Relaxed structures: Pm-3n Cr3Si(110) on Fm-3m Cu(110)

1 cell of Cr3Si(110) on 3 of Cu(110), with [001] along [1-1-2]; the film is strained by −2.1% and −2.1% in the plane and +1.3% along its normal. The learned potential PET-MAD placed the film on the substrate, for up to three pairs of terminations. DFT then relaxed up to 6 Å on each side of the interface, with the rest of the substrate held and the rest of the film rigid, and the same atoms of each slab alone.

The interface (24 Cr, 30 Cu and 8 Si atoms), relaxed in r2SCAN+rVV10:
62
Lattice="2.5239 3.5694 0 -5.0479 3.5694 0 0 0 38.4" pbc="T T F"
Cu -1.258 1.783 7.074
Cu -3.782 5.352 7.074
Cu -1.258 5.352 7.074
Cu -5.044 3.568 8.209
Cu -2.52 3.568 8.209
Cu 0.004 3.568 8.209
Cu -1.257 1.785 9.507
Cu -3.781 5.354 9.507
Cu -1.257 5.354 9.507
Cu -5.046 3.569 10.742
Cu -2.523 3.569 10.742
Cu 0.001 3.569 10.742
Cu -1.262 1.785 11.98
Cu 1.262 1.785 11.98
Cu -1.262 5.354 11.98
Cu 0 0.001 13.224
Cu -2.523 3.573 13.238
Cu 0.003 3.569 13.237
Cu -1.26 1.793 14.485
Cu -3.784 5.353 14.492
Cu -1.256 5.353 14.485
Cu -2.53 3.58 15.748
Cu 0.025 3.57 15.74
Cu -2.524 7.135 15.706
Cu -1.255 1.852 17.002
Cu -3.793 5.334 17.038
Cu -1.23 5.319 16.992
Cu -2.509 7.091 18.119
Cu -2.576 3.616 18.331
Cu 0.134 3.6 18.278
Cr -1.057 1.906 19.512
Cr -1.218 5.274 19.518
Cr -3.606 5.463 20.281
Cr -4.821 3.656 20.481
Cr -2.312 3.189 20.95
Cr 0.147 4.109 20.944
Si -0.459 1.885 21.905
Si -1.695 5.411 21.918
Cr 1.422 3.215 22.677
Cr -3.574 4.091 22.681
Cr -2.338 1.869 23.485
Cr -1.072 3.648 23.494
Cr 0.196 1.415 24.28
Cr -2.347 5.892 24.28
Si -2.968 3.653 25.093
Si 0.819 3.654 25.093
Cr -1.073 2.315 25.898
Cr -1.076 4.993 25.897
Cr -4.86 3.655 26.679
Cr -3.599 5.438 26.678
Cr -2.336 3.208 27.48
Cr 0.186 4.101 27.477
Si -0.44 1.868 28.27
Si -1.709 5.443 28.27
Cr 1.483 3.186 29.09
Cr -3.634 4.126 29.092
Cr -2.336 1.873 29.845
Cr -1.078 3.654 29.843
Cr 0.144 1.458 30.689
Cr -2.293 5.856 30.69
Si -2.974 3.661 31.404
Si 0.826 3.652 31.401

The strained slab of Pm-3n Cr3Si(110) alone (24 Cr and 8 Si atoms), relaxed in r2SCAN+rVV10:
32
Lattice="2.5239 3.5694 0 -5.0479 3.5694 0 0 0 25.6" pbc="T T F"
Cr -1.014 2.304 6.836
Cr -1.084 5.03 6.835
Cr -4.836 3.666 7.665
Cr -3.572 5.453 7.665
Cr -2.3 3.213 8.226
Cr 0.202 4.121 8.226
Si -0.43 1.891 9.192
Si -1.667 5.443 9.192
Cr 1.454 3.235 9.973
Cr -3.552 4.098 9.972
Cr -2.311 1.882 10.767
Cr -1.049 3.667 10.767
Cr 0.229 1.425 11.561
Cr -2.326 5.908 11.561
Si -2.942 3.666 12.377
Si 0.845 3.667 12.376
Cr -1.048 2.328 13.181
Cr -1.05 5.006 13.18
Cr -4.834 3.668 13.962
Cr -3.573 5.451 13.961
Cr -2.31 3.221 14.764
Cr 0.211 4.114 14.761
Si -0.414 1.881 15.553
Si -1.684 5.456 15.554
Cr 1.508 3.199 16.374
Cr -3.608 4.14 16.376
Cr -2.31 1.887 17.128
Cr -1.052 3.667 17.127
Cr 0.169 1.471 17.973
Cr -2.268 5.869 17.973
Si -2.948 3.674 18.687
Si 0.852 3.666 18.684

The interface (24 Cr, 30 Cu and 8 Si atoms), relaxed in r2SCAN+rVV10:
62
Lattice="2.5239 3.5694 0 -5.0479 3.5694 0 0 0 38.4" pbc="T T F"
Cu -1.258 1.783 6.792
Cu -3.782 5.352 6.792
Cu -1.258 5.352 6.792
Cu -5.044 3.568 7.927
Cu -2.52 3.568 7.927
Cu 0.004 3.568 7.927
Cu -1.257 1.785 9.225
Cu -3.781 5.354 9.225
Cu -1.257 5.354 9.225
Cu -5.046 3.569 10.46
Cu -2.523 3.569 10.46
Cu 0.001 3.569 10.46
Cu -1.262 1.785 11.698
Cu 1.262 1.785 11.698
Cu -1.262 5.354 11.698
Cu -2.542 3.578 12.943
Cu -0.001 3.552 12.953
Cu 2.516 3.568 12.96
Cu -1.283 1.787 14.155
Cu -1.28 5.334 14.159
Cu 1.247 1.783 14.297
Cu -2.592 3.544 15.448
Cu 0.002 3.556 15.485
Cu 2.495 3.578 15.465
Cu -1.214 1.767 16.557
Cu -1.44 5.346 16.558
Cu 1.194 1.808 17.203
Cu -2.531 3.175 17.963
Cu -0.161 3.958 18.006
Cu -0.735 1.723 18.857
Si -1.989 5.397 18.854
Cr 1.183 3.052 19.789
Cr -3.864 4.011 19.78
Cr -1.346 3.593 20.539
Cr -0.121 5.308 20.539
Cr -0.093 1.309 21.272
Cr -2.625 5.783 21.293
Si -3.245 3.543 22.124
Si 0.54 3.538 22.13
Cr -1.352 2.2 22.927
Cr -1.356 4.884 22.948
Cr 1.173 1.755 23.723
Cr 2.435 3.545 23.722
Cr -2.601 3.087 24.509
Cr -0.096 3.992 24.514
Si -0.721 1.756 25.336
Si -1.982 5.326 25.335
Cr 1.171 3.096 26.14
Cr -3.874 3.987 26.141
Cr -1.349 3.543 26.927
Cr -0.09 5.324 26.927
Cr -0.081 1.305 27.693
Cr -2.606 5.766 27.731
Si -3.235 3.536 28.484
Si 0.534 3.549 28.498
Cr -1.388 2.229 29.368
Cr -1.336 4.87 29.447
Cr 1.143 1.731 30.043
Cr 2.452 3.575 30.047
Cr -2.599 3.08 30.812
Cr 0.059 3.88 30.891
Si -0.697 1.739 31.704

The strained slab of Pm-3n Cr3Si(110) alone (24 Cr and 8 Si atoms), relaxed in r2SCAN+rVV10:
32
Lattice="2.5239 3.5694 0 -5.0479 3.5694 0 0 0 25.92" pbc="T T F"
Si -2.006 5.326 6.575
Cr 1.134 3.106 7.403
Cr -3.746 3.879 7.369
Cr -1.367 3.577 8.217
Cr -0.144 5.306 8.217
Cr -0.099 1.3 8.77
Cr -2.682 5.804 8.9
Si -3.28 3.55 9.762
Si 0.529 3.533 9.767
Cr -1.357 2.19 10.544
Cr -1.378 4.882 10.568
Cr 1.15 1.749 11.351
Cr 2.418 3.543 11.351
Cr -2.61 3.076 12.137
Cr -0.113 3.987 12.141
Si -0.736 1.75 12.959
Si -1.997 5.32 12.959
Cr 1.156 3.09 13.763
Cr -3.889 3.981 13.764
Cr -1.365 3.537 14.55
Cr -0.105 5.318 14.551
Cr -0.097 1.299 15.316
Cr -2.621 5.76 15.354
Si -3.251 3.53 16.108
Si 0.518 3.543 16.121
Cr -1.404 2.223 16.992
Cr -1.352 4.864 17.07
Cr 1.128 1.725 17.666
Cr 2.436 3.569 17.67
Cr -2.614 3.074 18.435
Cr 0.044 3.874 18.515
Si -0.712 1.733 19.328

The interface (24 Cr, 30 Cu and 8 Si atoms), relaxed in r2SCAN+rVV10:
62
Lattice="2.5239 3.5694 0 -5.0479 3.5694 0 0 0 38.4" pbc="T T F"
Cu -1.258 1.783 7.133
Cu -3.782 5.352 7.133
Cu -1.258 5.352 7.133
Cu -5.044 3.568 8.269
Cu -2.52 3.568 8.269
Cu 0.004 3.568 8.269
Cu -1.257 1.785 9.566
Cu -3.781 5.354 9.566
Cu -1.257 5.354 9.566
Cu -5.046 3.569 10.801
Cu -2.523 3.569 10.801
Cu 0.001 3.569 10.801
Cu -1.262 1.785 12.039
Cu 1.262 1.785 12.039
Cu -1.262 5.354 12.039
Cu -5.041 3.564 13.3
Cu -2.527 3.569 13.285
Cu -0.012 3.574 13.299
Cu -1.262 1.763 14.523
Cu 1.252 1.805 14.523
Cu -1.267 5.353 14.582
Cu -2.533 3.569 15.736
Cu -5.034 3.58 15.836
Cu -0.029 3.555 15.834
Cu -1.339 1.77 16.98
Cu -3.733 5.368 16.983
Cu -1.274 5.348 17.177
Cu -2.542 3.566 18.154
Cu -0.086 0.373 18.469
Cu 0.052 3.189 18.471
Si -1.921 1.761 19.446
Si -3.165 5.37 19.447
Cr -3.796 3.119 20.357
Cr -1.289 4.012 20.357
Cr -0.019 1.781 21.089
Cr 1.243 3.566 21.077
Cr -2.546 2.228 21.867
Cr -2.541 4.902 21.868
Si -4.44 3.568 22.688
Si -0.647 3.562 22.689
Cr -1.275 1.329 23.505
Cr 1.236 2.232 23.506
Cr -2.543 3.565 24.28
Cr -1.281 5.35 24.277
Cr -0.018 0.44 25.09
Cr -0.021 3.121 25.092
Si -1.912 1.781 25.895
Si -3.175 5.349 25.895
Cr -3.796 3.113 26.692
Cr -1.291 4.018 26.693
Cr -0.019 1.781 27.489
Cr 1.241 3.565 27.488
Cr -2.547 2.228 28.258
Cr -2.541 4.902 28.261
Si -4.446 3.573 29.035
Si -0.641 3.558 29.036
Cr -1.255 1.314 30.032
Cr 1.215 2.244 30.034
Cr -2.543 3.558 30.559
Cr -1.282 5.352 30.558
Cr 0.009 0.426 31.357
Cr -0.049 3.14 31.358

The strained slab of Pm-3n Cr3Si(110) alone (24 Cr and 8 Si atoms), relaxed in r2SCAN+rVV10:
32
Lattice="2.5239 3.5694 0 -5.0479 3.5694 0 0 0 25.6" pbc="T T F"
Si -1.925 1.783 6.917
Si -3.169 5.34 6.918
Cr -3.846 3.142 7.564
Cr -1.248 3.981 7.564
Cr -0.023 1.777 8.438
Cr 1.239 3.562 8.438
Cr -2.596 2.258 9.197
Cr -2.498 4.866 9.197
Si -4.439 3.561 10.018
Si -0.655 3.562 10.018
Cr -1.282 1.328 10.835
Cr 1.235 2.225 10.835
Cr -2.547 3.562 11.619
Cr -1.285 5.346 11.619
Cr -0.021 0.436 12.419
Cr -0.025 3.117 12.421
Si -1.915 1.777 13.224
Si -3.178 5.346 13.224
Cr -3.8 3.109 14.021
Cr -1.295 4.015 14.022
Cr -0.022 1.778 14.818
Cr 1.238 3.561 14.817
Cr -2.551 2.224 15.587
Cr -2.544 4.899 15.59
Si -4.45 3.569 16.364
Si -0.645 3.554 16.365
Cr -1.258 1.311 17.36
Cr 1.212 2.24 17.363
Cr -2.547 3.554 17.889
Cr -1.286 5.348 17.887
Cr 0.006 0.422 18.686
Cr -0.052 3.136 18.687
